Relaxed point defects in PbTi2O6 (Pbcn)

Each is one defect in a periodic cell, named by the atoms that it adds and removes. Nearby atoms may have rearranged, and its site needn't be the most stable one. Unless it was free, the lattice is the bulk crystal's, which may come from another functional.

One O vacancy (O95Pb16Ti32, charge +2), loosely relaxed in r2SCAN:
143
Lattice="0 -11.3411 0 0 -5.6705 10.1296 -14.1066 0 0" pbc="T T T"
O -1.35 -9.048 0.191
O -5.701 -6.202 0.181
O -1.382 -3.361 0.16
O -5.689 -0.516 0.181
O -10.702 -9.203 0.535
O -5.871 -9.163 0.461
O -10.484 -6.356 0.54
O -1.172 -6.342 0.472
O -5.881 -3.496 0.475
O -10.488 -0.703 0.549
O -1.178 -0.665 0.479
O -10.701 -3.531 0.561
Ti -4.629 -10.395 1.14
Ti -2.413 -7.558 1.144
Ti -2.457 -1.887 1.102
Ti -4.654 -4.746 1.156
Pb -14.097 -10.259 1.317
Ti -11.72 -7.519 1.302
Pb -7.058 -7.406 1.272
Pb -0.023 -4.561 1.278
Pb -7.06 -1.716 1.266
Ti -9.484 -10.397 1.363
Ti -9.47 -4.7 1.379
Ti -11.69 -1.868 1.414
O -3.617 -12.053 1.989
O -3.398 -9.246 1.995
O -3.641 -6.407 2
O -3.447 -3.569 1.988
O -8.24 -9.162 2.061
O -12.925 -6.338 2.082
O -8.228 -3.478 2.072
O -12.916 -11.983 2.21
O -8.424 -11.841 2.348
O -8.402 -6.159 2.347
O -12.705 -9.028 2.391
O -12.777 -3.336 2.379
O -1.393 -2.416 2.632
O -5.678 -10.838 2.706
O -1.347 -8.037 2.7
O -5.698 -5.187 2.726
O -5.871 -7.879 3.003
O -10.61 -7.741 3.026
O -1.201 -5.069 3
O -5.858 -2.18 2.99
O -1.091 -10.709 3.095
O -10.47 -10.621 3.085
O -10.461 -4.947 3.075
O -10.675 -2.137 3.067
Ti -2.459 -3.844 3.648
Ti -4.611 -12.291 3.678
Ti -2.435 -9.478 3.661
Ti -4.633 -6.65 3.682
Pb -0.118 -12.645 3.805
Pb -7.053 -9.644 3.796
Ti -11.414 -9.171 3.789
Pb -0.003 -6.833 3.82
Pb -7.02 -3.914 3.793
Ti -9.488 -12.29 3.915
Ti -11.673 -3.796 3.924
Ti -9.374 -6.502 3.96
O -3.389 -13.465 4.514
O -3.62 -10.643 4.524
O -3.399 -7.821 4.526
O -3.637 -4.981 4.533
O -8.234 -13.518 4.601
O -8.226 -7.833 4.588
O -12.919 -5.037 4.599
O -12.717 -13.628 4.876
O -8.413 -10.834 4.893
O -12.771 -8.154 4.889
O -8.401 -5.125 4.898
O -5.681 -11.851 5.237
O -1.334 -8.993 5.222
O -1.294 -3.278 5.164
O -5.687 -6.187 5.255
O -1.129 -11.939 5.549
O -5.873 -9.157 5.531
O -1.187 -6.312 5.536
O -5.863 -3.475 5.538
O -10.503 -12.025 5.588
O -10.688 -9.228 5.585
O -10.485 -6.384 5.595
O -10.699 -3.534 5.616
Ti -2.446 -13.226 6.217
Ti -4.632 -10.388 6.207
Ti -2.45 -7.537 6.214
Ti -4.625 -4.712 6.214
Pb -7.051 -13.04 6.331
Pb -7.05 -7.391 6.344
Pb -0.01 -4.537 6.322
Ti -11.68 -13.195 6.458
Ti -9.478 -10.392 6.46
Pb -0.127 -10.123 6.465
Ti -11.664 -7.551 6.472
Ti -9.501 -4.696 6.488
O -3.383 -14.882 7.025
O -3.415 -9.216 7.045
O -8.25 -14.814 7.136
O -3.625 -12.057 7.052
O -12.946 -11.902 7.056
O -8.239 -9.153 7.13
O -3.627 -6.371 7.062
O -12.927 -6.331 7.111
O -12.765 -14.65 7.424
O -8.433 -11.85 7.414
O -12.734 -9.023 7.429
O -8.438 -6.181 7.413
O -1.316 -8.07 7.736
O -1.345 -13.696 7.756
O -5.692 -10.851 7.767
O -5.695 -5.163 7.773
O -5.869 -13.536 8.056
O -10.713 -13.445 8.141
O -1.256 -10.749 8.122
O -10.479 -10.623 8.144
O -5.872 -7.859 8.072
O -10.704 -7.801 8.134
O -10.493 -4.96 8.137
O -1.177 -5.041 8.059
Ti -4.648 -6.604 8.738
Ti -2.408 -15.142 8.762
Pb -0.017 -12.457 8.835
Ti -4.625 -12.311 8.754
Ti -2.49 -9.464 8.773
Pb -7.057 -15.282 8.855
Pb -7.045 -9.632 8.861
Pb -0.007 -6.799 8.853
Ti -11.698 -15.14 8.986
Ti -9.479 -12.289 8.983
Ti -11.675 -9.468 9.019
Ti -9.478 -6.631 8.989
O -3.635 -16.314 9.579
O -3.402 -13.483 9.58
O -3.664 -10.655 9.592
O -3.423 -7.812 9.557
O -12.927 -16.368 9.692
O -8.243 -13.524 9.663
O -12.941 -10.7 9.662
O -8.244 -7.858 9.661
O -8.426 -16.502 9.935
O -12.764 -13.655 9.93
O -8.426 -10.823 9.942
O -12.757 -7.989 9.977

One O vacancy (O95Pb16Ti32, charge +1, atomic moments summing to 0.9 μB), loosely relaxed in r2SCAN:
143
Lattice="0 -11.3411 0 0 -5.6705 10.1296 -14.1066 0 0" pbc="T T T"
O -1.371 -3.362 0.137
O -1.35 -9.044 0.189
O -5.703 -6.19 0.162
O -5.691 -0.511 0.174
O -5.869 -9.153 0.463
O -10.487 -6.355 0.546
O -1.19 -6.326 0.457
O -5.879 -3.485 0.462
O -1.176 -0.67 0.486
O -10.708 -9.201 0.556
O -10.692 -3.515 0.585
O -10.478 -0.694 0.568
Ti -4.627 -10.39 1.134
Ti -2.431 -7.562 1.138
Ti -4.644 -4.735 1.117
Ti -2.47 -1.898 1.087
Pb -0.003 -10.258 1.325
Ti -11.729 -7.517 1.298
Pb -7.057 -7.391 1.27
Pb -0.027 -4.544 1.285
Pb -7.053 -1.7 1.275
Ti -9.486 -10.388 1.378
Ti -9.469 -4.692 1.387
Ti -11.672 -1.867 1.428
O -3.616 -12.055 1.987
O -3.411 -9.231 1.979
O -3.649 -6.4 1.979
O -3.445 -3.57 1.971
O -8.245 -9.151 2.066
O -12.935 -6.337 2.081
O -8.226 -3.472 2.079
O -12.91 -11.977 2.218
O -8.42 -11.83 2.366
O -12.718 -9.023 2.406
O -8.405 -6.156 2.354
O -12.777 -3.33 2.395
O -1.389 -2.438 2.62
O -5.686 -10.843 2.696
O -1.355 -8.027 2.686
O -5.707 -5.176 2.692
O -5.888 -7.874 2.995
O -10.617 -7.739 3.034
O -1.209 -5.078 2.993
O -5.857 -2.18 2.987
O -1.101 -10.704 3.098
O -10.473 -10.608 3.103
O -10.463 -4.948 3.08
O -10.671 -2.133 3.085
Ti -2.472 -3.847 3.649
Ti -4.606 -12.29 3.676
Ti -2.434 -9.462 3.674
Ti -4.648 -6.636 3.667
Pb -0.11 -12.665 3.785
Pb -7.056 -9.647 3.787
Ti -11.43 -9.162 3.801
Pb -0.016 -6.828 3.815
Pb -7.01 -3.919 3.793
Ti -9.488 -12.286 3.935
Ti -11.675 -3.802 3.937
Ti -9.38 -6.501 3.967
O -3.41 -13.492 4.497
O -3.631 -10.648 4.513
O -3.455 -7.799 4.507
O -3.657 -4.982 4.518
O -8.231 -13.516 4.604
O -8.237 -7.839 4.592
O -12.922 -5.038 4.602
O -12.714 -13.64 4.89
O -8.417 -10.825 4.902
O -12.753 -8.089 4.893
O -8.399 -5.125 4.898
O -5.688 -11.852 5.231
O -1.408 -8.946 5.194
O -5.72 -6.173 5.236
O -1.32 -3.329 5.168
O -1.176 -12.042 5.502
O -5.881 -9.16 5.522
O -1.194 -6.308 5.532
O -5.867 -3.476 5.541
O -10.496 -12.038 5.606
O -10.721 -9.239 5.61
O -10.467 -6.386 5.617
O -10.684 -3.56 5.617
Ti -2.447 -13.248 6.209
Ti -4.635 -10.392 6.198
Ti -2.452 -7.556 6.201
Ti -4.631 -4.728 6.22
Pb -7.05 -13.042 6.332
Pb -14.056 -10.182 6.262
Pb -7.051 -7.398 6.341
Pb -0.019 -4.552 6.327
Ti -11.667 -13.239 6.478
Ti -9.487 -10.399 6.471
Ti -11.664 -7.552 6.508
Ti -9.492 -4.714 6.499
O -3.391 -14.906 7.03
O -3.629 -12.059 7.043
O -3.425 -9.214 7.028
O -3.657 -6.375 7.045
O -8.243 -14.816 7.142
O -12.888 -12.01 7.142
O -8.247 -9.154 7.134
O -12.923 -6.317 7.13
O -12.737 -14.708 7.422
O -8.433 -11.851 7.422
O -8.414 -6.174 7.429
O -12.723 -8.948 7.513
O -1.349 -13.7 7.755
O -5.699 -10.848 7.756
O -1.367 -8.009 7.751
O -5.699 -5.16 7.776
O -1.187 -10.696 8.024
O -5.869 -13.531 8.055
O -5.875 -7.864 8.065
O -1.173 -5.043 8.071
O -10.681 -13.479 8.161
O -10.482 -10.625 8.155
O -10.657 -7.785 8.153
O -10.478 -4.963 8.159
Ti -4.617 -12.298 8.739
Ti -2.417 -9.489 8.71
Ti -4.638 -6.617 8.733
Ti -2.407 -15.145 8.759
Pb -0.035 -12.423 8.832
Pb -7.051 -15.282 8.864
Pb -7.048 -9.627 8.857
Pb -0.002 -6.814 8.863
Ti -11.703 -15.144 8.996
Ti -9.485 -12.287 8.989
Ti -11.685 -9.457 9.026
Ti -9.463 -6.62 9.005
O -3.633 -16.315 9.578
O -3.405 -13.481 9.569
O -3.648 -10.648 9.563
O -3.431 -7.808 9.562
O -12.928 -16.37 9.71
O -8.239 -13.518 9.67
O -12.932 -10.693 9.693
O -8.232 -7.855 9.677
O -12.768 -13.65 9.926
O -8.416 -16.491 9.957
O -8.423 -10.819 9.951
O -12.745 -7.973 10.003

One Ti vacancy (O96Pb16Ti31, charge -4), loosely relaxed in r2SCAN:
143
Lattice="0 -11.3411 0 0 -5.6705 10.1296 -14.1066 0 0" pbc="T T T"
O -1.383 -9.026 0.187
O -5.686 -6.18 0.175
O -1.354 -3.353 0.173
O -5.672 -0.52 0.17
O -1.187 -6.323 0.443
O -5.858 -3.492 0.442
O -5.872 -9.157 0.459
O -10.451 -6.357 0.541
O -1.164 -0.656 0.453
O -10.727 -9.219 0.562
O -10.681 -3.538 0.571
O -10.463 -0.715 0.551
Ti -4.631 -10.393 1.128
Ti -2.433 -7.557 1.118
Ti -4.605 -4.719 1.131
Ti -2.414 -1.883 1.133
Pb -7.055 -1.724 1.234
Pb -14.082 -10.216 1.297
Pb -7.076 -7.377 1.258
Pb -14.092 -4.545 1.28
Ti -9.497 -4.757 1.379
Ti -11.682 -1.864 1.426
Ti -9.522 -10.417 1.454
Ti -11.705 -7.689 1.463
O -3.621 -12.062 1.98
O -12.928 -11.983 2.04
O -3.454 -9.203 1.965
O -3.646 -6.372 1.971
O -12.905 -6.247 2.043
O -3.392 -3.551 1.982
O -8.231 -3.473 2.033
O -8.23 -9.144 2.068
O -12.934 -8.823 2.296
O -8.334 -11.848 2.351
O -8.357 -6.132 2.386
O -12.744 -3.329 2.377
O -5.671 -10.826 2.71
O -1.441 -7.958 2.724
O -5.675 -5.124 2.713
O -1.337 -2.319 2.727
O -10.386 -10.764 3.012
O -1.254 -10.679 2.963
O -5.881 -7.84 2.988
O -10.628 -7.65 2.981
O -1.174 -5.027 3.001
O -5.849 -2.186 2.974
O -10.434 -4.93 3.089
O -10.692 -2.149 3.1
Ti -4.628 -12.308 3.678
Ti -2.446 -9.449 3.664
Pb -14.011 -6.901 3.732
Ti -4.644 -6.605 3.667
Ti -2.4 -3.809 3.687
Pb -0.01 -12.451 3.832
Pb -7.067 -9.633 3.783
Pb -7.091 -3.934 3.786
Ti -9.545 -12.189 3.873
Ti -9.497 -6.633 3.922
Ti -11.668 -3.789 3.925
O -3.418 -13.483 4.511
O -3.649 -10.636 4.514
O -3.467 -7.784 4.517
O -3.632 -4.959 4.521
O -8.223 -13.536 4.575
O -13.005 -10.842 4.552
O -8.234 -7.878 4.601
O -12.895 -5.071 4.571
O -12.75 -13.73 4.908
O -8.385 -10.852 4.906
O -8.397 -5.166 4.911
O -12.906 -8.039 5.066
O -5.678 -11.878 5.247
O -1.441 -9.04 5.244
O -5.698 -6.188 5.245
O -1.36 -3.385 5.268
O -5.87 -9.175 5.515
O -1.177 -6.356 5.473
O -5.874 -3.491 5.526
O -10.447 -12.06 5.633
O -1.254 -12.012 5.564
O -10.484 -6.372 5.605
O -10.672 -3.56 5.61
O -10.624 -9.156 5.884
Ti -2.421 -13.232 6.208
Ti -4.618 -10.402 6.198
Pb -13.973 -10.154 6.209
Ti -2.412 -7.549 6.174
Ti -4.642 -4.711 6.208
Pb -7.115 -13.048 6.312
Pb -7.062 -7.407 6.33
Pb -14.074 -4.623 6.3
Ti -11.681 -13.244 6.436
Ti -9.507 -10.406 6.447
Ti -11.667 -7.654 6.357
Ti -9.487 -4.743 6.453
O -3.64 -6.382 7.041
O -3.434 -14.905 7.066
O -8.242 -14.834 7.131
O -3.645 -12.06 7.057
O -12.885 -12.001 7.126
O -8.198 -9.157 7.14
O -3.433 -9.223 7.056
O -12.9 -6.28 7.179
O -12.741 -14.7 7.399
O -8.416 -6.189 7.417
O -8.381 -11.826 7.481
O -12.789 -8.969 7.513
O -1.377 -13.649 7.798
O -5.671 -10.825 7.775
O -1.397 -7.951 7.776
O -5.693 -5.153 7.78
O -5.897 -13.521 8.05
O -1.122 -10.627 7.988
O -1.182 -5.015 8.048
O -10.656 -13.48 8.117
O -5.856 -7.851 8.055
O -10.471 -10.643 8.192
O -10.722 -7.771 8.228
O -10.454 -4.948 8.156
Ti -2.402 -15.131 8.736
Ti -4.647 -12.301 8.721
Ti -2.388 -9.463 8.701
Ti -4.612 -6.622 8.722
Pb -14.094 -12.407 8.83
Pb -7.085 -15.307 8.873
Pb -7.064 -9.651 8.854
Pb -14.061 -6.803 8.858
Ti -11.705 -15.1 8.978
Ti -9.527 -12.29 9.022
Ti -11.651 -9.431 9.007
Ti -9.495 -6.613 8.986
O -3.626 -16.3 9.579
O -3.441 -13.463 9.576
O -3.61 -10.623 9.575
O -8.231 -7.875 9.639
O -3.411 -7.785 9.592
O -12.929 -16.338 9.667
O -8.25 -13.55 9.678
O -12.924 -10.674 9.67
O -12.71 -13.621 9.862
O -8.392 -16.536 9.965
O -8.381 -10.855 9.978
O -12.759 -8.007 10.013

One Ti vacancy (O96Pb16Ti31, charge -3, atomic moments summing to 0.8 μB), loosely relaxed in r2SCAN:
143
Lattice="0 -11.3411 0 0 -5.6705 10.1296 -14.1066 0 0" pbc="T T T"
O -1.386 -9.026 0.179
O -5.691 -6.187 0.169
O -1.36 -3.356 0.163
O -5.671 -0.521 0.17
O -1.183 -6.327 0.437
O -5.865 -3.497 0.442
O -5.872 -9.157 0.457
O -10.466 -6.37 0.55
O -10.47 -0.714 0.55
O -1.158 -0.653 0.462
O -10.733 -9.219 0.555
O -10.683 -3.537 0.58
Ti -4.634 -10.395 1.123
Ti -2.424 -7.553 1.115
Ti -4.616 -4.729 1.136
Ti -2.425 -1.885 1.115
Pb -7.054 -1.73 1.233
Pb -14.077 -10.202 1.285
Pb -7.075 -7.381 1.259
Pb -14.102 -4.555 1.276
Ti -9.491 -4.757 1.386
Ti -11.678 -1.864 1.429
Ti -9.523 -10.414 1.451
Ti -11.689 -7.687 1.469
O -3.612 -12.059 1.978
O -3.434 -9.223 1.968
O -3.649 -6.381 1.972
O -12.91 -6.266 2.048
O -3.407 -3.556 1.976
O -8.234 -3.479 2.036
O -12.931 -11.984 2.092
O -8.231 -9.144 2.066
O -8.333 -11.847 2.343
O -12.912 -8.867 2.344
O -8.368 -6.14 2.384
O -12.755 -3.33 2.379
O -5.665 -10.825 2.709
O -1.435 -7.968 2.72
O -5.683 -5.136 2.716
O -1.362 -2.351 2.693
O -10.382 -10.767 3.009
O -1.17 -10.681 3.028
O -5.879 -7.847 2.989
O -10.634 -7.657 2.991
O -1.177 -5.043 3.001
O -5.846 -2.189 2.972
O -10.445 -4.934 3.09
O -10.685 -2.155 3.095
Ti -4.627 -12.308 3.672
Ti -2.446 -9.454 3.652
Ti -4.645 -6.613 3.668
Ti -2.408 -3.824 3.675
Pb -0.04 -12.496 3.802
Pb -7.066 -9.636 3.783
Pb -14.005 -6.916 3.751
Pb -7.087 -3.934 3.789
Ti -9.535 -12.191 3.865
Ti -9.495 -6.635 3.927
Ti -11.666 -3.789 3.917
O -3.397 -13.471 4.508
O -3.636 -10.638 4.509
O -3.455 -7.8 4.512
O -3.635 -4.964 4.521
O -8.223 -13.535 4.575
O -12.856 -10.81 4.632
O -8.235 -7.877 4.603
O -12.9 -5.056 4.573
O -12.748 -13.668 4.882
O -8.383 -10.854 4.908
O -8.406 -5.161 4.906
O -12.936 -8.092 5.093
O -5.671 -11.877 5.243
O -1.435 -9.045 5.247
O -5.693 -6.188 5.247
O -1.345 -3.365 5.244
O -1.182 -11.991 5.544
O -5.869 -9.173 5.512
O -1.182 -6.355 5.474
O -5.872 -3.485 5.524
O -10.459 -12.049 5.624
O -10.497 -6.366 5.6
O -10.693 -3.543 5.613
O -10.623 -9.146 5.892
Ti -2.407 -13.22 6.199
Ti -4.621 -10.399 6.191
Ti -2.426 -7.536 6.179
Ti -4.642 -4.702 6.206
Pb -7.11 -13.04 6.309
Pb -14.052 -10.098 6.29
Pb -7.062 -7.402 6.328
Pb -14.082 -4.619 6.305
Ti -11.673 -13.232 6.441
Ti -9.503 -10.399 6.449
Ti -11.66 -7.646 6.366
Ti -9.49 -4.734 6.45
O -3.42 -14.888 7.046
O -3.626 -12.058 7.047
O -3.637 -6.372 7.042
O -8.249 -14.828 7.127
O -12.896 -11.938 7.066
O -8.197 -9.158 7.14
O -3.434 -9.22 7.051
O -12.905 -6.278 7.175
O -12.757 -14.671 7.397
O -8.426 -6.185 7.41
O -8.392 -11.831 7.479
O -12.791 -8.958 7.533
O -1.366 -13.647 7.781
O -5.669 -10.83 7.767
O -1.388 -7.973 7.764
O -5.694 -5.147 7.776
O -5.896 -13.523 8.043
O -1.157 -10.657 8.018
O -10.678 -13.462 8.117
O -5.86 -7.847 8.055
O -1.185 -5.017 8.05
O -10.462 -4.941 8.148
O -10.47 -10.637 8.196
O -10.73 -7.767 8.223
Ti -2.407 -15.127 8.73
Ti -4.646 -12.305 8.718
Ti -2.419 -9.461 8.715
Ti -4.622 -6.614 8.719
Pb -14.077 -12.419 8.815
Pb -7.088 -15.302 8.868
Pb -7.061 -9.654 8.852
Pb -14.063 -6.809 8.858
Ti -11.708 -15.109 8.974
Ti -9.523 -12.287 9.024
Ti -11.642 -9.433 9.024
Ti -9.493 -6.613 8.986
O -3.628 -16.299 9.572
O -3.438 -13.463 9.571
O -3.624 -10.628 9.577
O -8.236 -7.876 9.637
O -3.417 -7.79 9.578
O -12.921 -16.352 9.663
O -8.255 -13.549 9.675
O -12.923 -10.682 9.666
O -12.731 -13.638 9.878
O -8.4 -16.533 9.956
O -8.391 -10.854 9.977
O -12.759 -8.006 10.025

One Pb vacancy (O96Pb15Ti32, charge -4), relaxed in r2SCAN:
143
Lattice="0 -11.3411 0 0 -5.6705 10.1296 -14.1066 0 0" pbc="T T T"
O -1.424 -8.984 0.145
O -5.715 -6.177 0.158
O -1.389 -3.383 0.211
O -5.707 -0.518 0.182
O -5.876 -9.16 0.468
O -1.173 -6.333 0.467
O -10.671 -3.58 0.521
O -5.872 -3.504 0.464
O -10.43 -0.713 0.531
O -1.277 -0.695 0.477
O -10.674 -9.229 0.554
O -10.448 -6.397 0.563
Ti -4.624 -10.405 1.148
Ti -2.357 -7.681 1.116
Ti -4.599 -4.761 1.158
Ti -2.406 -1.86 1.155
Pb -7.055 -7.389 1.267
Pb 0 -4.575 1.266
Pb -7.055 -1.756 1.264
Ti -9.481 -10.407 1.381
Ti -11.751 -7.684 1.414
Ti -9.505 -4.764 1.371
Ti -11.704 -1.863 1.375
O -3.676 -12.051 2.001
O -3.432 -9.227 1.977
O -3.658 -6.395 1.968
O -3.438 -3.577 2.01
O -12.83 -12.039 2.057
O -8.231 -9.162 2.065
O -12.935 -6.337 2.064
O -8.236 -3.505 2.067
O -12.718 -3.384 2.323
O -8.4 -11.859 2.351
O -12.679 -8.987 2.386
O -8.393 -6.176 2.374
O -5.708 -10.829 2.714
O -5.697 -5.166 2.708
O -1.358 -2.334 2.724
O -1.411 -7.953 2.759
O -5.871 -7.862 2.999
O -1.179 -5.021 3.004
O -5.88 -2.185 3.012
O -1.27 -10.736 3.094
O -10.45 -10.644 3.069
O -10.628 -7.786 3.092
O -10.47 -4.961 3.089
O -10.657 -2.147 3.077
Ti -2.345 -9.505 3.635
Pb -14.096 -12.337 3.69
Ti -4.628 -12.273 3.684
Ti -4.586 -6.627 3.655
Ti -2.42 -3.773 3.675
Pb -7.057 -9.614 3.805
Ti -11.712 -9.429 3.845
Pb -14.101 -6.791 3.801
Pb -7.054 -3.967 3.805
Ti -9.491 -12.287 3.905
Ti -9.48 -6.611 3.933
Ti -11.685 -3.753 3.904
O -3.419 -13.46 4.51
O -3.673 -10.632 4.531
O -3.635 -4.95 4.518
O -8.242 -13.526 4.595
O -12.914 -10.679 4.621
O -8.223 -7.851 4.608
O -3.443 -7.758 4.578
O -12.925 -5.009 4.589
O -12.75 -13.629 4.839
O -8.404 -10.834 4.892
O -12.736 -7.991 4.882
O -8.413 -5.155 4.902
O -5.707 -11.845 5.247
O -5.696 -6.155 5.228
O -1.364 -9.015 5.272
O -1.381 -3.372 5.258
O -1.153 -12.028 5.539
O -5.873 -9.146 5.537
O -1.181 -6.325 5.526
O -5.877 -3.467 5.534
O -10.47 -12.043 5.596
O -10.67 -9.199 5.627
O -10.476 -6.376 5.622
O -10.692 -3.541 5.601
Ti -2.418 -13.232 6.194
Ti -4.605 -10.383 6.188
Ti -2.423 -7.557 6.231
Ti -4.612 -4.695 6.214
Pb -7.081 -13.033 6.331
Pb -0.005 -10.239 6.334
Pb -7.028 -7.363 6.329
Pb -14.102 -4.568 6.328
Ti -11.687 -13.231 6.427
Ti -9.494 -10.369 6.445
Ti -11.693 -7.563 6.464
Ti -9.499 -4.716 6.472
O -3.437 -14.866 7.032
O -3.63 -12.044 7.04
O -8.234 -14.818 7.124
O -12.927 -11.997 7.135
O -3.415 -9.208 7.059
O -8.231 -9.139 7.127
O -12.955 -6.361 7.12
O -3.635 -6.369 7.065
O -12.742 -14.686 7.39
O -8.411 -11.825 7.436
O -12.724 -9.043 7.403
O -8.401 -6.174 7.414
O -1.37 -13.66 7.776
O -5.695 -10.827 7.756
O -1.359 -7.958 7.822
O -5.702 -5.162 7.768
O -1.192 -5.006 8.04
O -5.883 -13.519 8.051
O -10.663 -13.432 8.083
O -1.183 -10.677 8.072
O -10.472 -10.623 8.142
O -5.864 -7.852 8.064
O -10.434 -4.964 8.13
O -10.688 -7.793 8.15
Ti -4.629 -12.278 8.73
Ti -2.393 -15.094 8.817
Ti -2.419 -9.419 8.759
Ti -4.618 -6.613 8.756
Pb -7.05 -15.284 8.855
Pb -0.007 -12.461 8.861
Pb -7.052 -9.637 8.855
Ti -11.759 -15.177 9.027
Ti -9.524 -12.3 9.006
Ti -11.684 -9.445 8.987
Pb -0.013 -6.665 8.971
Ti -9.482 -6.604 8.977
O -12.835 -16.409 9.565
O -3.657 -16.31 9.59
O -3.477 -13.455 9.568
O -3.639 -10.629 9.571
O -8.227 -7.857 9.646
O -3.45 -7.814 9.584
O -8.235 -13.534 9.662
O -12.929 -10.692 9.657
O -8.396 -16.501 9.946
O -12.698 -13.625 9.901
O -12.751 -8.004 9.936
O -8.41 -10.836 9.952

One interstitial O atom (O97Pb16Ti32, charge -2), loosely relaxed in r2SCAN:
145
Lattice="0 -11.3411 0 0 -5.6705 10.1296 -14.1066 0 0" pbc="T T T"
O -1.364 -9.006 0.192
O -5.696 -6.178 0.178
O -1.355 -3.327 0.158
O -5.689 -0.495 0.194
O -1.183 -0.627 0.447
O -10.667 -9.173 0.492
O -5.872 -9.145 0.467
O -1.189 -6.293 0.465
O -5.878 -3.487 0.453
O -10.421 -0.748 0.471
O -10.477 -6.368 0.592
O -10.681 -3.532 0.564
Ti -2.429 -7.535 1.139
Ti -4.629 -4.706 1.138
Ti -2.412 -1.86 1.128
Ti -4.626 -10.377 1.173
Ti -9.543 -10.429 1.313
Pb -14.071 -10.193 1.282
Pb -7.067 -7.397 1.275
Pb -14.091 -4.508 1.276
Pb -7.065 -1.709 1.254
Ti -11.708 -7.584 1.401
Ti -9.497 -4.721 1.392
Ti -11.645 -1.813 1.463
O -13.018 -12.035 2.043
O -3.604 -12.02 1.969
O -3.415 -9.192 1.991
O -3.645 -6.372 1.987
O -8.235 -3.468 2.029
O -3.415 -3.54 1.989
O -8.265 -9.17 2.051
O -12.911 -6.306 2.062
O -8.377 -11.787 2.385
O -12.71 -8.998 2.381
O -8.409 -6.165 2.369
O -12.707 -3.331 2.373
O -10.772 -10.851 2.682
O -1.357 -7.967 2.705
O -5.695 -5.139 2.718
O -1.34 -2.329 2.69
O -5.664 -10.805 2.752
O -1.167 -10.659 3.005
O -5.893 -7.857 3.011
O -1.161 -5.008 2.999
O -5.865 -2.154 2.987
O -10.664 -7.833 3.122
O -10.463 -4.965 3.099
O -10.675 -2.118 3.12
Ti -4.602 -12.278 3.676
Ti -2.405 -9.421 3.683
Ti -4.655 -6.629 3.665
Ti -2.426 -3.776 3.678
Pb -0.014 -12.441 3.818
Pb -7.19 -9.691 3.814
Pb -14.066 -6.795 3.801
Pb -7.078 -3.919 3.786
Ti -9.474 -12.121 3.941
Ti -9.477 -6.597 3.93
Ti -11.657 -3.754 3.933
Ti -11.468 -9.508 3.98
O -9.608 -10.12 4.406
O -3.352 -13.46 4.503
O -3.584 -10.611 4.506
O -3.425 -7.778 4.515
O -3.627 -4.938 4.525
O -8.303 -13.601 4.552
O -12.85 -10.72 4.594
O -8.212 -7.83 4.597
O -12.915 -5.011 4.604
O -12.747 -13.659 4.903
O -12.754 -8.029 4.897
O -8.408 -5.163 4.889
O -7.927 -11.244 5.195
O -5.678 -6.175 5.246
O -1.338 -3.331 5.248
O -5.472 -11.957 5.3
O -1.355 -8.994 5.256
O -5.871 -9.196 5.485
O -1.185 -6.314 5.52
O -5.879 -3.478 5.523
O -1.156 -11.963 5.555
O -10.475 -6.371 5.61
O -10.702 -3.553 5.637
O -10.426 -12.115 5.683
O -10.945 -9.199 5.91
Ti -2.406 -13.205 6.218
Ti -4.612 -10.395 6.172
Ti -2.431 -7.536 6.211
Ti -4.627 -4.688 6.204
Pb -7.11 -13.002 6.267
Pb -14.015 -10.164 6.302
Pb -7.019 -7.406 6.32
Pb -0.007 -4.56 6.339
Ti -9.442 -10.433 6.364
Ti -9.468 -4.712 6.443
Ti -11.69 -13.237 6.469
Ti -11.688 -7.537 6.463
O -3.42 -9.206 7.04
O -3.41 -14.871 7.055
O -8.244 -14.807 7.122
O -12.905 -11.962 7.143
O -3.571 -12.034 7.099
O -8.234 -9.149 7.093
O -3.644 -6.36 7.056
O -12.952 -6.274 7.15
O -12.756 -14.671 7.432
O -8.398 -6.181 7.381
O -8.445 -11.821 7.514
O -12.902 -8.881 7.576
O -1.345 -13.659 7.787
O -5.673 -10.816 7.759
O -1.43 -7.94 7.798
O -5.689 -5.14 7.777
O -5.895 -13.483 8.019
O -1.16 -10.647 8.035
O -5.86 -7.85 8.062
O -10.465 -4.961 8.129
O -1.185 -5.012 8.082
O -10.705 -13.465 8.163
O -10.491 -10.609 8.163
O -10.705 -7.777 8.165
Ti -4.631 -12.283 8.733
Ti -2.422 -9.453 8.711
Ti -4.619 -6.6 8.747
Pb -7.051 -15.251 8.848
Ti -2.413 -15.129 8.752
Pb -7.071 -9.648 8.839
Pb 0.001 -12.417 8.866
Pb -14.067 -6.839 8.877
Ti -9.445 -6.637 8.936
Ti -11.673 -15.129 8.969
Ti -9.517 -12.273 9.011
Ti -11.654 -9.438 9.009
O -3.642 -16.282 9.591
O -3.423 -13.449 9.589
O -3.637 -10.614 9.586
O -8.209 -7.87 9.634
O -3.436 -7.78 9.597
O -12.904 -16.356 9.675
O -8.245 -13.521 9.677
O -12.915 -10.688 9.689
O -8.394 -16.518 9.907
O -12.762 -13.661 9.965
O -8.419 -10.826 9.974
O -12.722 -7.986 10.026
